Relaxed structures from a DFT study of one Sc atom on free-standing monolayer GaS with one S vacancy in the upper face

They can include metastable forms and reference structures, such as a clean host or a free molecule. Learned potentials proposed many of the starting structures, and made any amorphous part.

A slab (Ga32S31Sc, net moment 1 μB), relaxed in r2SCAN+rVV10:
64
Lattice="14.3082 0 0 -7.1541 12.3913 0 0 0 19" pbc="T T F"
S -0.002 0.033 6.846
S -1.809 3.138 6.903
S 1.804 3.137 6.904
S -3.513 12.349 6.854
S 3.508 12.348 6.852
S 5.372 3.117 6.993
S 8.931 3.117 6.993
S -0.002 6.187 6.99
S 3.602 6.221 7.028
S 7.152 6.234 7.019
S 10.703 6.221 7.028
S -1.79 9.27 6.978
S 1.785 9.27 6.978
S -0.002 12.376 6.955
S 5.403 9.345 7.082
S 8.901 9.345 7.082
Ga 1.839 1.022 7.875
Ga 12.463 1.023 7.872
Ga 5.358 1.018 8.006
Ga 8.947 1.017 8.005
Ga -0.002 4.102 8.003
Ga 3.564 4.132 8.037
Ga 10.74 4.132 8.036
Ga -0.002 10.309 8.04
Ga 7.152 4.166 8.071
Ga -1.787 7.224 8.069
Ga 1.784 7.224 8.069
Ga 5.382 7.273 8.12
Ga 8.923 7.273 8.12
Ga -3.558 10.34 8.058
Ga 3.554 10.341 8.057
Ga 7.152 10.482 8.2
Ga 1.81 0.714 10.284
Ga 12.496 0.716 10.282
Ga 5.384 1.018 10.444
Ga 8.922 1.017 10.443
Ga -0.003 4.096 10.449
Ga 3.603 4.101 10.482
Ga 10.701 4.101 10.482
Ga 7.152 4.18 10.51
Ga -1.788 7.198 10.505
Ga 1.785 7.198 10.505
Ga -3.557 10.303 10.507
Ga -0.002 10.297 10.482
Ga 3.554 10.304 10.506
Ga 5.39 7.308 10.556
Ga 8.915 7.307 10.555
Ga 7.154 10.953 10.67
S -3.513 12.388 11.546
S -0.001 12.376 11.534
S 3.511 12.389 11.545
S 1.733 2.97 11.551
S 12.57 2.972 11.553
S 5.374 3.08 11.554
S 8.93 3.079 11.554
S -0.001 6.129 11.567
S 3.575 6.165 11.571
S 7.152 6.222 11.629
S 10.729 6.164 11.571
S -1.773 9.257 11.579
S 1.77 9.258 11.578
S -5.395 9.401 11.561
S 5.392 9.402 11.56
Sc -0.004 1.137 12.154

A slab (Ga32S31Sc, net moment 1 μB), relaxed in r2SCAN+rVV10:
64
Lattice="14.3082 0 0 -7.1541 12.3913 0 0 0 19" pbc="T T F"
S -7.035 12.387 6.696
S -3.47 12.363 6.739
S 1.811 3.186 6.785
S -5.34 9.248 6.835
S -1.764 3.076 6.917
S 5.395 3.106 6.9
S -0.006 6.206 6.899
S 3.591 6.241 6.911
S 7.155 6.191 6.94
S 10.736 6.153 6.947
S -1.777 9.279 6.9
S 5.332 9.324 6.92
S 7.217 0.006 6.983
S 10.8 0.005 7.043
S 8.966 3.064 6.983
S 1.792 9.313 6.959
Ga 1.915 1.075 7.8
Ga 3.582 4.146 7.931
Ga -3.581 10.347 7.902
Ga 7.205 10.371 7.852
Ga 5.357 1.024 7.95
Ga 12.726 0.993 7.965
Ga 0.027 4.128 7.964
Ga 7.165 4.12 8.01
Ga 10.774 4.088 8.031
Ga -1.787 7.223 7.989
Ga 1.773 7.226 7.983
Ga 8.957 7.229 7.984
Ga 5.374 7.269 7.972
Ga -0.019 10.317 8.012
Ga 8.998 1.019 8.085
Ga 3.571 10.329 8.065
Ga 1.642 1.154 10.232
Ga 13.461 0.837 10.278
Ga -3.688 10.371 10.347
Ga 7.042 10.575 10.287
Ga 5.233 1.032 10.388
Ga -0.017 4.111 10.414
Ga 7.156 4.114 10.448
Ga 3.582 4.155 10.367
Ga -1.837 7.223 10.426
Ga 1.718 7.185 10.418
Ga 5.36 7.204 10.414
Ga 8.915 7.248 10.421
Ga -0.114 10.311 10.446
Ga 8.875 1.021 10.527
Ga 10.79 4.029 10.467
Ga 3.378 10.27 10.51
S 3.377 0.044 11.4
S 12.597 2.917 11.438
S 1.826 3.146 11.44
S 8.798 9.382 11.402
S 7.012 0.001 11.497
S 5.337 3.097 11.473
S -0.059 6.172 11.504
S 3.564 6.212 11.475
S 7.136 6.203 11.512
S 10.702 6.164 11.491
S 1.625 9.205 11.549
S -1.931 9.31 11.476
S 8.942 3.093 11.561
S 5.221 9.281 11.633
S 3.277 12.204 11.811
Sc 5.584 11.661 12.304

A slab (Ga32S31Sc, net moment 1 μB), relaxed in r2SCAN+rVV10:
64
Lattice="14.3082 0 0 -7.1541 12.3913 0 0 0 19" pbc="T T F"
Sc 5.391 11.321 6.51
S 1.807 3.182 7.607
S -3.484 12.355 7.63
S 0.01 0.107 7.73
S 12.482 3.112 7.75
S 0.039 12.368 7.75
S 5.385 3.118 7.754
S 8.941 3.112 7.782
S -0.017 6.191 7.777
S 3.589 6.23 7.79
S 7.144 6.24 7.816
S 10.678 6.226 7.836
S -1.794 9.279 7.782
S 1.809 9.281 7.824
S 8.892 9.367 7.873
S 3.581 12.349 7.878
S 5.394 9.357 8.042
Ga 5.385 1.025 8.791
Ga 2.073 1.197 8.803
Ga 0.013 4.102 8.807
Ga 3.56 4.131 8.812
Ga 8.854 1.091 8.892
Ga 10.732 4.148 8.887
Ga 7.152 4.156 8.862
Ga -1.798 7.223 8.877
Ga 1.765 7.196 8.888
Ga 8.913 7.288 8.944
Ga -0.017 10.304 8.868
Ga -3.553 10.367 8.881
Ga 12.538 1.14 9.037
Ga 5.355 7.113 8.999
Ga 3.474 10.288 9.102
Ga 7.265 10.502 9.136
Ga 1.845 0.772 11.217
Ga 5.406 1.023 11.233
Ga 8.949 1.005 11.334
Ga -0.012 3.972 11.255
Ga 3.518 4.039 11.26
Ga 10.754 4.067 11.33
Ga 7.156 4.171 11.3
Ga 1.737 7.14 11.33
Ga -1.813 7.176 11.309
Ga -3.594 10.338 11.338
Ga -0.034 10.275 11.311
Ga 5.312 7.277 11.446
Ga 8.865 7.371 11.385
Ga 7.335 11.343 11.426
Ga 12.615 0.628 11.499
Ga 3.537 10.23 11.547
S 1.761 2.903 12.279
S 12.541 2.91 12.326
S 5.369 3.086 12.302
S -0.048 6.053 12.336
S -0.001 12.36 12.338
S 3.712 0.012 12.372
S 8.924 3.084 12.365
S 3.512 6.087 12.372
S 7.136 6.207 12.42
S 10.685 6.188 12.358
S -1.814 9.241 12.372
S 1.671 9.186 12.434
S -5.476 9.501 12.357
S 5.328 9.276 12.471
S 3.462 12.34 12.49

A slab (Ga32S31Sc, net moment 1 μB), relaxed in r2SCAN+rVV10:
64
Lattice="14.3082 0 0 -7.1541 12.3913 0 0 0 19" pbc="T T F"
S -0.002 0.361 6.881
S -1.828 3.259 6.983
S 1.825 3.259 6.984
S -3.553 12.323 7.147
S 3.549 12.323 7.147
S 5.366 3.067 7.178
S 8.939 3.067 7.178
S 3.608 6.214 7.229
S 10.697 6.214 7.229
S -0.002 6.259 7.167
S -5.261 9.199 7.163
S 5.257 9.199 7.162
S -0.002 12.36 7.166
S 7.152 6.178 7.268
S -1.8 9.304 7.251
S 1.797 9.304 7.252
Sc 7.152 10.547 7.862
Ga 1.869 1.202 8.058
Ga 12.436 1.203 8.057
Ga -0.002 4.156 8.14
Ga 5.367 0.991 8.242
Ga 8.938 0.991 8.242
Ga 3.572 4.127 8.224
Ga 10.733 4.127 8.224
Ga 7.152 4.074 8.27
Ga -1.796 7.227 8.285
Ga 1.793 7.227 8.285
Ga -3.6 10.308 8.341
Ga -0.002 10.325 8.295
Ga 3.597 10.308 8.341
Ga 5.373 7.207 8.352
Ga 8.932 7.207 8.352
Ga 7.152 11.846 10.297
Ga 1.805 1.074 10.498
Ga 12.499 1.075 10.498
Ga -0.002 4.092 10.602
Ga 5.355 0.958 10.683
Ga 8.949 0.958 10.683
Ga 3.546 4.042 10.657
Ga 7.152 4.035 10.704
Ga 10.759 4.042 10.657
Ga -1.79 7.186 10.717
Ga 1.787 7.186 10.717
Ga -0.002 10.292 10.722
Ga 5.351 7.135 10.799
Ga 8.954 7.135 10.799
Ga -3.654 10.255 10.797
Ga 3.651 10.255 10.798
S -1.747 3.032 11.713
S 1.743 3.032 11.713
S 5.338 3.022 11.749
S 8.967 3.022 11.749
S -0.002 6.128 11.747
S -3.66 12.385 11.718
S 3.656 12.385 11.718
S 3.534 6.066 11.774
S 7.152 6.078 11.818
S 10.771 6.066 11.774
S -1.782 9.255 11.79
S 1.778 9.255 11.79
S -0.002 12.352 11.791
Ga 7.153 10.2 11.914
S -5.17 9.024 12.119
S 5.167 9.024 12.119

A slab (Ga32S31Sc, net moment 1 μB), relaxed in r2SCAN+rVV10:
64
Lattice="14.3082 0 0 -7.1541 12.3913 0 0 0 19" pbc="T T F"
Sc 5.273 11.314 6.451
S -1.779 3.138 7.811
S 5.301 9.24 7.821
S -5.322 9.274 7.798
S 7.035 12.317 7.843
S 3.506 12.37 7.845
S 7.098 0.012 7.899
S 5.324 3.076 7.9
S 8.926 3.106 7.863
S 3.557 6.145 7.896
S -3.561 6.2 7.861
S 0.017 6.192 7.883
S 7.151 6.177 7.861
S -1.784 9.311 7.882
S 1.786 9.296 7.885
S 3.507 0 7.975
S 1.753 3.04 7.982
Ga 10.749 4.136 8.93
Ga 8.959 7.237 8.924
Ga 5.309 1.033 9.029
Ga 8.824 1.091 8.983
Ga -0.027 4.141 9.019
Ga 3.55 4.089 9.032
Ga 7.119 4.111 8.954
Ga 5.355 7.101 8.978
Ga -1.77 7.24 8.951
Ga 1.784 7.217 8.976
Ga 7.216 10.191 9.042
Ga -3.587 10.298 9.012
Ga -0.015 10.331 8.977
Ga 3.527 10.295 9.025
Ga 1.743 1.006 9.145
Ga 12.455 1.147 9.06
Ga 9.023 1.041 11.428
Ga 7.113 4.107 11.392
Ga 10.753 4.149 11.369
Ga 8.97 7.233 11.363
Ga -1.745 7.257 11.391
Ga 1.835 7.269 11.414
Ga 5.412 7.302 11.423
Ga 0.052 10.353 11.413
Ga 1.021 0.569 11.464
Ga 5.264 1.009 11.471
Ga 12.875 1.192 11.518
Ga 3.505 4.072 11.474
Ga 0.026 4.161 11.473
Ga -3.55 10.334 11.466
Ga 3.708 10.403 11.456
Ga 7.462 10.537 11.495
S 10.908 0.09 12.422
S 8.949 3.121 12.432
S -3.551 6.21 12.417
S 7.174 6.192 12.426
S 5.532 9.405 12.421
S -3.709 12.386 12.449
S 7.188 0.025 12.457
S 1.727 3.014 12.456
S 5.349 3.092 12.507
S -1.818 3.237 12.549
S 3.617 6.23 12.457
S 0.046 6.266 12.482
S -5.266 9.193 12.542
S -1.715 9.307 12.479
S 1.887 9.357 12.455

A slab (Ga32S31Sc, net moment 1 μB), relaxed in r2SCAN+rVV10:
64
Lattice="14.3082 0 0 -7.1541 12.3913 0 0 0 19" pbc="T T F"
S -0.058 0.178 6.814
S -1.795 3.29 7.004
S 3.462 12.371 7.034
S 5.305 9.254 7.065
S 7.074 0.026 7.241
S 8.928 3.127 7.205
S 0.02 6.265 7.202
S -5.366 9.322 7.241
S 1.77 9.315 7.243
S 5.351 3.099 7.284
S 3.594 6.199 7.29
S 7.171 6.215 7.285
S -3.604 6.282 7.275
S -1.835 9.35 7.309
S 3.488 0.013 7.421
S 1.795 3.053 7.389
Ga 12.409 1.161 7.933
Ga 7.049 10.479 7.889
Ga 8.921 1.036 8.234
Ga -0.027 4.194 8.247
Ga 10.75 4.164 8.23
Ga 3.603 10.36 8.222
Ga 7.156 4.132 8.327
Ga -1.771 7.265 8.321
Ga 1.795 7.257 8.325
Ga 5.387 7.275 8.324
Ga -0.01 10.362 8.327
Ga 1.578 0.943 8.438
Ga 5.324 1.047 8.387
Ga 3.589 4.14 8.382
Ga 8.922 7.29 8.381
Ga -3.634 10.331 8.445
Ga 7.169 11.766 9.902
Ga 12.557 1.051 10.372
Ga 8.987 1.027 10.675
Ga 10.81 4.083 10.666
Ga 0.027 4.208 10.683
Ga 3.732 10.372 10.679
Ga 5.39 1.046 10.822
Ga 7.196 4.118 10.765
Ga 3.667 4.184 10.806
Ga -1.72 7.241 10.754
Ga 8.999 7.211 10.828
Ga 1.85 7.264 10.76
Ga 5.475 7.31 10.773
Ga 0.073 10.35 10.756
Ga -3.556 10.261 10.899
Sc 1.379 0.845 11.55
S 10.867 0.068 11.653
S -1.681 2.986 11.68
S 7.227 0.021 11.832
S 9.02 3.082 11.768
S 1.806 3.256 11.831
S -3.481 6.111 11.787
S 0.054 6.228 11.834
S 3.666 6.275 11.834
S 1.916 9.355 11.772
S 5.418 3.11 11.895
S 7.196 6.176 11.851
S -1.669 9.282 11.858
S 5.488 9.365 11.863
S -3.517 12.347 11.931
S -5.088 9.072 12.186
Ga 7.49 10.636 12.159

A slab (Ga32S31Sc, net moment 1 μB), relaxed in r2SCAN+rVV10:
64
Lattice="14.3082 0 0 -7.1541 12.3913 0 0 0 19" pbc="T T F"
S -3.483 12.36 7.032
S 3.477 12.359 7.029
S 7.151 0.001 7.15
S 1.838 3.12 7.076
S 5.382 3.116 7.129
S 8.922 3.116 7.13
S 12.467 3.117 7.082
S -0.003 6.193 7.089
S 3.602 6.242 7.111
S 10.703 6.242 7.11
S 7.152 6.251 7.14
S -1.782 9.288 7.132
S 1.777 9.287 7.131
S -5.342 9.36 7.129
S 5.338 9.361 7.13
S -0.001 0.165 7.361
Ga -0.001 4.119 8.107
Ga 5.37 1.045 8.194
Ga 8.932 1.044 8.193
Ga 3.586 4.176 8.169
Ga 7.152 4.179 8.204
Ga 10.718 4.176 8.17
Ga -1.792 7.216 8.182
Ga 1.787 7.215 8.182
Ga 5.366 7.3 8.209
Ga 8.938 7.3 8.209
Ga -3.548 10.347 8.221
Ga -0.002 10.312 8.207
Ga 3.543 10.348 8.221
Ga 7.153 10.372 8.232
Ga 12.219 1.046 8.26
Ga 2.079 1.054 8.254
Sc -0.007 1.39 9.861
Ga 5.375 1.051 10.639
Ga 8.931 1.05 10.639
Ga 3.561 4.13 10.6
Ga 10.742 4.133 10.6
Ga -0.001 4.16 10.588
Ga 7.152 4.184 10.641
Ga -1.792 7.184 10.619
Ga 1.787 7.184 10.618
Ga -0.002 10.3 10.64
Ga 7.153 10.756 10.632
Ga 5.381 7.326 10.651
Ga 8.923 7.328 10.651
Ga -3.517 10.286 10.686
Ga 3.513 10.286 10.685
Ga 1.97 0.526 11.031
Ga 12.34 0.52 11.051
S 1.766 3.009 11.583
S 12.538 3.015 11.58
S 7.153 0.002 11.677
S 5.359 3.121 11.694
S 8.945 3.121 11.693
S -0.001 6.155 11.703
S 3.593 6.207 11.691
S 10.711 6.209 11.693
S 7.152 6.254 11.716
S -1.752 9.217 11.724
S 1.748 9.217 11.724
S -5.408 9.422 11.698
S 5.404 9.421 11.697
S -3.286 12.258 11.967
S 3.28 12.255 11.971

A slab (Ga32S31Sc, net moment 1 μB), relaxed in r2SCAN+rVV10:
64
Lattice="14.3082 0 0 -7.1541 12.3913 0 0 0 19" pbc="T T F"
S -1.792 3.381 7.041
S -5.301 9.205 7.091
S -6.907 12.217 7.071
S -3.485 12.381 7.126
S 1.767 3.139 7.227
S 5.371 3.09 7.244
S 3.539 6.193 7.224
S 7.152 6.168 7.244
S -0.001 6.25 7.231
S 5.3 9.241 7.203
S -1.789 9.308 7.249
S 3.439 12.272 7.217
S 7.158 0.014 7.303
S 8.962 3.069 7.288
S 10.711 6.216 7.275
S 1.766 9.285 7.274
Sc 12.631 1.073 7.796
Ga 1.905 1.029 8.226
Ga 7.206 10.157 8.179
Ga -3.612 10.339 8.246
Ga 5.348 1.025 8.329
Ga 3.578 4.138 8.294
Ga 7.157 4.111 8.329
Ga -0.011 4.163 8.345
Ga 10.741 4.158 8.324
Ga -1.785 7.248 8.322
Ga 1.764 7.231 8.33
Ga 5.342 7.182 8.294
Ga 8.927 7.244 8.313
Ga -0.013 10.325 8.344
Ga 8.945 1.014 8.386
Ga 3.565 10.263 8.382
Ga -0.761 1.908 10.252
Ga 5.421 12.186 10.545
Ga 6.949 10.208 10.598
Ga 1.658 1.145 10.651
Ga 3.597 4.152 10.727
Ga 5.327 7.129 10.732
Ga -3.722 10.404 10.697
Ga 5.275 1.041 10.769
Ga 9.004 0.978 10.826
Ga 7.187 4.09 10.765
Ga 10.781 4.156 10.768
Ga 0.037 4.413 10.812
Ga -1.846 7.313 10.761
Ga 1.757 7.258 10.773
Ga 8.873 7.297 10.75
Ga 3.464 10.187 10.849
Ga -0.078 10.35 10.778
S 7.101 0.023 11.833
S 3.398 0.058 11.806
S 5.363 3.104 11.83
S 9.003 3.078 11.834
S 1.794 3.2 11.791
S 3.532 6.179 11.841
S 7.144 6.162 11.818
S 10.673 6.258 11.803
S -1.929 9.385 11.804
S 8.792 9.402 11.796
S -1.704 3.263 11.883
S -0.044 6.386 11.935
S 5.296 9.131 11.852
S 1.666 9.272 11.907
S 3.563 12.242 11.959

A slab (Ga32S31Sc, net moment 1 μB), relaxed in r2SCAN+rVV10:
64
Lattice="14.3082 0 0 -7.1541 12.3913 0 0 0 19" pbc="T T F"
S 0.324 0.097 6.734
S 1.833 3.333 7.05
S -3.377 12.35 7.095
S -1.819 3.291 7.212
S 7.21 0.022 7.332
S 5.389 3.137 7.297
S -0.006 6.288 7.32
S -1.789 9.311 7.347
S 3.474 12.302 7.33
S 8.944 3.11 7.383
S 3.625 6.327 7.364
S 7.141 6.253 7.405
S 10.67 6.271 7.373
S 1.81 9.324 7.419
S 8.887 9.355 7.42
S 5.401 9.394 7.453
Sc 12.71 0.975 7.983
Ga 2.019 1.193 7.972
Ga 5.396 1.041 8.337
Ga 0.034 4.187 8.287
Ga 3.58 4.204 8.311
Ga 7.187 10.698 8.282
Ga 7.142 4.158 8.423
Ga 10.72 4.181 8.427
Ga -1.813 7.26 8.422
Ga 1.782 7.259 8.438
Ga -3.577 10.391 8.366
Ga -0.009 10.361 8.425
Ga 8.957 1.047 8.472
Ga 5.393 7.316 8.504
Ga 8.909 7.29 8.492
Ga 3.589 10.326 8.549
Ga 6.978 12.157 10.3
Ga 1.838 1.081 10.399
Ga 12.09 1.119 10.699
Ga -0.047 4.086 10.737
Ga 3.508 4.096 10.746
Ga 5.301 1.016 10.775
Ga -3.666 10.354 10.816
Ga 8.867 0.998 10.913
Ga 7.108 4.109 10.855
Ga 10.707 4.134 10.864
Ga -1.841 7.224 10.855
Ga 1.729 7.201 10.866
Ga 5.305 7.173 10.946
Ga 8.888 7.191 10.924
Ga -0.074 10.327 10.86
Ga 3.515 10.307 11.01
Ga 6.962 10.268 11.636
S 1.725 2.992 11.73
S 3.439 0.055 11.776
S 5.288 3.075 11.856
S 8.905 3.092 11.927
S 12.501 3.07 11.897
S -0.06 6.13 11.883
S 3.492 6.105 11.919
S -1.878 9.304 11.907
S -0.111 12.387 11.941
S 7.108 6.146 11.992
S 10.702 6.181 11.963
S 1.673 9.257 11.968
S 8.957 9.229 12.06
S 3.462 12.374 12.086
S 5.123 9.1 12.266

A slab (Ga32S31Sc, net moment 1 μB), relaxed in r2SCAN+rVV10:
64
Lattice="14.3082 0 0 -7.1541 12.3913 0 0 0 19" pbc="T T F"
Sc -5.704 11.104 6.639
S -0.077 0.478 7.119
S -4.923 8.88 7.104
S 1.822 3.27 7.483
S -3.689 12.283 7.529
S 5.356 3.081 7.563
S 8.96 3.073 7.612
S 0.03 6.223 7.571
S 7.142 6.161 7.615
S 3.632 6.276 7.614
S -1.674 9.27 7.567
S 1.862 9.321 7.617
S 0.002 12.386 7.59
S 12.505 3.115 7.685
S 10.776 6.081 7.668
S 5.499 9.38 7.668
S 3.589 12.383 7.667
Ga 1.681 1.226 8.571
Ga 3.593 4.192 8.643
Ga 8.968 7.16 8.636
Ga -3.554 10.112 8.607
Ga 5.405 1.048 8.655
Ga 8.95 1.029 8.716
Ga 12.565 1.018 8.721
Ga 7.168 4.086 8.674
Ga 0.015 4.184 8.682
Ga -1.748 7.204 8.67
Ga 1.805 7.257 8.681
Ga 5.415 7.298 8.711
Ga 0.059 10.319 8.685
Ga 10.73 4.068 8.777
Ga 3.648 10.319 8.753
Ga 7.312 10.43 8.843
Ga 1.401 1.107 11.034
Ga -3.736 10.288 11.047
Ga 13.077 0.715 11.135
Ga 5.247 1.003 11.095
Ga 3.551 4.132 11.074
Ga 7.166 4.077 11.114
Ga -0.025 4.159 11.131
Ga -1.814 7.24 11.106
Ga 1.752 7.244 11.124
Ga 5.347 7.248 11.147
Ga 8.886 7.289 11.1
Ga -0.045 10.329 11.112
Ga 8.996 1.006 11.157
Ga 10.756 4.037 11.193
Ga 3.561 10.307 11.198
Ga 6.858 10.524 11.269
S 3.328 0.013 11.967
S 7.084 0.007 12.149
S 10.856 0.005 12.14
S -1.718 2.983 12.148
S 5.327 3.067 12.139
S 10.693 6.204 12.137
S -1.894 9.334 12.125
S 1.781 3.125 12.158
S 8.926 3.06 12.248
S -0.038 6.228 12.205
S 3.547 6.183 12.166
S 7.147 6.164 12.151
S 1.717 9.301 12.214
S 8.794 9.364 12.173
S 5.255 9.216 12.361

A slab (Ga32S31Sc, net moment 1 μB), relaxed in r2SCAN+rVV10:
64
Lattice="14.3082 0 0 -7.1541 12.3913 0 0 0 19" pbc="T T F"
S -0.007 0.191 6.727
S -1.826 3.218 6.826
S 1.822 3.206 6.844
S -3.54 12.346 6.936
S 3.525 12.343 6.915
S 5.374 3.102 6.993
S 8.928 3.103 6.99
S -0.001 6.232 6.982
S -1.81 9.294 7.04
S 1.804 9.292 7.037
S 5.393 9.325 7.043
S 8.911 9.328 7.046
S -0.007 12.376 6.965
S 3.623 6.245 7.059
S 7.152 6.229 7.091
S 10.68 6.25 7.057
Ga 1.828 1.125 7.898
Ga 12.455 1.136 7.877
Ga 7.15 10.561 7.937
Ga 5.363 1.016 8.036
Ga 8.938 1.014 8.028
Ga -0.004 4.128 7.965
Ga 3.572 4.137 8.045
Ga 10.733 4.138 8.037
Ga 7.152 4.125 8.088
Ga -1.788 7.227 8.091
Ga 1.784 7.227 8.092
Ga -3.606 10.335 8.11
Ga -0.002 10.33 8.072
Ga 3.6 10.337 8.101
Ga 5.385 7.287 8.163
Ga 8.918 7.288 8.164
Ga 7.145 11.712 10.046
Ga 12.444 0.875 10.335
Ga 1.852 0.86 10.367
Ga -0.002 4.009 10.413
Ga 5.4 0.998 10.476
Ga 8.909 0.997 10.468
Ga 3.54 4.033 10.481
Ga 10.769 4.033 10.473
Ga 7.153 4.097 10.521
Ga -1.771 7.162 10.522
Ga 1.772 7.163 10.523
Ga 0.002 10.291 10.505
Ga 5.36 7.193 10.608
Ga 8.949 7.19 10.609
Ga -3.563 10.28 10.563
Ga 3.566 10.285 10.554
S 1.75 2.924 11.49
S 12.555 2.923 11.485
S 5.358 3.053 11.565
S 8.952 3.052 11.558
S 0 6.063 11.554
S 3.548 6.094 11.585
S 10.762 6.09 11.582
S -1.75 9.235 11.593
S 1.757 9.237 11.591
S -3.523 12.371 11.565
S 0.002 12.355 11.582
S 3.527 12.375 11.554
S 7.154 6.146 11.651
S -5.179 9.169 11.846
S 5.195 9.184 11.83
Sc 7.168 10.555 12.273

A slab (Ga32S31Sc, net moment 1 μB), relaxed in r2SCAN+rVV10:
64
Lattice="14.3082 0 0 -7.1541 12.3913 0 0 0 19" pbc="T T F"
S 10.604 0.031 7.047
S 14.216 0.147 6.969
S -1.828 3.27 6.984
S 5.222 9.304 7.002
S 1.711 9.312 7.111
S 7.068 0.035 7.205
S 1.796 3.102 7.171
S 5.358 3.146 7.207
S 8.91 3.185 7.172
S -0.009 6.25 7.18
S 3.591 6.239 7.215
S -3.596 6.298 7.2
S 7.175 6.287 7.214
S -1.8 9.317 7.201
S 3.539 0.034 7.26
S -5.453 9.443 7.869
Ga 12.398 1.193 8.003
Ga 8.884 1.091 8.193
Ga -0.003 4.144 8.164
Ga 10.746 4.189 8.208
Ga 1.779 7.275 8.243
Ga 5.369 7.332 8.249
Ga 3.477 10.365 8.167
Ga 6.607 10.661 8.202
Ga 5.306 1.094 8.304
Ga 3.541 4.154 8.257
Ga 7.128 4.203 8.273
Ga -1.784 7.264 8.297
Ga -0.005 10.352 8.262
Ga 1.654 1.023 8.408
Ga 8.951 7.155 8.425
Ga -3.355 10.484 8.444
Ga -5.666 10.543 10.008
Ga 12.389 1 10.426
Ga 8.873 1.092 10.619
Ga 0.026 4.076 10.604
Ga 3.522 10.354 10.624
Ga 6.44 11.263 10.632
Ga 10.81 4.071 10.659
Ga 3.614 4.17 10.691
Ga 7.148 4.215 10.716
Ga -1.707 7.186 10.745
Ga 1.828 7.248 10.679
Ga 5.456 7.411 10.692
Ga 0.08 10.325 10.713
Ga 5.348 1.084 10.754
Ga 9.084 7.085 10.833
Ga -3.202 10.328 10.936
Sc 1.531 0.691 11.156
S 10.639 0.06 11.646
S 12.596 2.954 11.687
S 1.81 3.103 11.711
S 8.954 3.14 11.72
S 0.083 6.119 11.735
S 3.661 6.283 11.716
S 5.373 9.51 11.75
S 7.16 0.025 11.755
S 5.384 3.159 11.807
S 7.157 6.267 11.834
S -5.076 9.168 11.783
S 1.837 9.294 11.787
S -3.427 6.06 11.857
S -1.526 9.181 11.945
S -3.407 12.353 12.031

A slab (Ga32S31Sc, net moment 1 μB), relaxed in r2SCAN+rVV10:
64
Lattice="14.3082 0 0 -7.1541 12.3913 0 0 0 19" pbc="T T F"
S 0.002 0.063 6.384
S 10.712 0.031 6.522
S -5.328 9.313 6.547
S 5.359 9.312 6.514
S 3.543 0.05 6.618
S 7.142 0.042 6.611
S 1.797 3.112 6.611
S 5.36 3.121 6.621
S 8.948 3.133 6.584
S -1.768 3.165 6.552
S -3.559 6.229 6.572
S 0.02 6.245 6.572
S 3.59 6.22 6.607
S 7.164 6.211 6.571
S -1.771 9.335 6.573
S 1.791 9.329 6.567
Ga 12.555 1.051 7.537
Ga 7.162 10.423 7.478
Ga 8.958 1.063 7.646
Ga 0.03 4.176 7.642
Ga 10.752 4.16 7.642
Ga -1.772 7.27 7.642
Ga 5.389 7.275 7.627
Ga 8.954 7.256 7.627
Ga -3.561 10.375 7.637
Ga 3.591 10.366 7.597
Ga 5.329 1.047 7.68
Ga 3.557 4.147 7.677
Ga 7.158 4.153 7.663
Ga 1.799 7.272 7.654
Ga 0.01 10.36 7.658
Ga 1.689 1.026 7.802
Ga 7.241 10.725 9.904
Ga 12.731 1.006 10.008
Ga 3.605 10.412 10.04
Ga 5.354 1.064 10.122
Ga 8.996 1.07 10.084
Ga 7.165 4.14 10.104
Ga 10.758 4.148 10.079
Ga 0.002 4.21 10.083
Ga 3.594 4.17 10.117
Ga 8.954 7.207 10.062
Ga -1.764 7.274 10.08
Ga 1.819 7.288 10.092
Ga 5.434 7.271 10.066
Ga -3.538 10.345 10.08
Ga 0.029 10.367 10.099
Sc 1.349 0.881 10.572
S 5.514 9.442 11.016
S 10.853 0.067 11.099
S -1.755 3.104 11.128
S 8.916 9.313 11.054
S 7.19 0.042 11.166
S 5.373 3.126 11.2
S 8.97 3.127 11.169
S 1.773 3.232 11.229
S -3.549 6.224 11.154
S 7.175 6.216 11.176
S 0.019 6.27 11.17
S 3.63 6.279 11.16
S -1.758 9.321 11.175
S 1.852 9.361 11.159
S -3.575 12.366 11.203
Ga 7.202 10.823 12.616

A slab (Ga32S31Sc, net moment 1 μB), relaxed in r2SCAN+rVV10:
64
Lattice="14.3082 0 0 -7.1541 12.3913 0 0 0 19" pbc="T T F"
S 1.778 3.176 7.113
S -1.775 3.311 7.076
S -5.297 9.216 7.061
S 5.293 9.264 7.113
S 3.399 12.274 7.076
S -3.476 12.371 7.061
S 7.156 0.011 7.206
S 5.348 3.107 7.225
S 3.541 6.217 7.173
S 7.138 6.206 7.225
S 10.723 6.189 7.206
S -1.801 9.301 7.232
S 8.953 3.092 7.26
S -0.004 6.22 7.263
S 1.766 9.286 7.263
S -6.939 12.267 7.902
Sc 12.428 1.086 8.004
Ga -3.623 10.353 8.236
Ga 5.375 1.016 8.271
Ga 8.926 1.016 8.321
Ga 2.193 1.228 8.317
Ga 0.02 4.141 8.308
Ga 7.137 4.14 8.286
Ga 3.55 4.177 8.264
Ga 10.737 4.154 8.321
Ga -1.817 7.239 8.301
Ga 1.782 7.233 8.319
Ga 5.312 7.229 8.264
Ga 8.962 7.229 8.271
Ga 7.187 9.878 8.316
Ga -0.024 10.346 8.3
Ga 3.579 10.304 8.308
Ga 14.174 0.078 10.379
Ga 5.31 1.033 10.717
Ga 1.913 1.249 10.729
Ga 12.07 1.292 10.693
Ga 7.122 4.149 10.712
Ga 3.539 4.187 10.713
Ga 1.766 7.242 10.748
Ga 5.298 7.234 10.713
Ga -1.844 7.261 10.732
Ga 8.915 7.277 10.716
Ga 7.03 10.111 10.729
Ga -3.683 10.388 10.701
Ga -0.055 10.359 10.732
Ga 8.878 1.018 10.768
Ga -0.037 4.126 10.774
Ga 10.712 4.195 10.768
Ga 3.563 10.361 10.774
S 3.545 0.029 11.84
S 7.083 0.015 11.831
S 5.326 3.117 11.759
S 8.91 3.117 11.782
S -0.049 6.228 11.791
S 3.544 6.216 11.831
S 7.118 6.221 11.759
S 10.683 6.251 11.831
S -1.87 9.341 11.76
S 1.737 9.32 11.791
S 8.902 9.307 11.84
S 10.624 -0.001 11.939
S -1.842 3.192 11.939
S 1.795 3.222 11.89
S 5.263 9.227 11.89
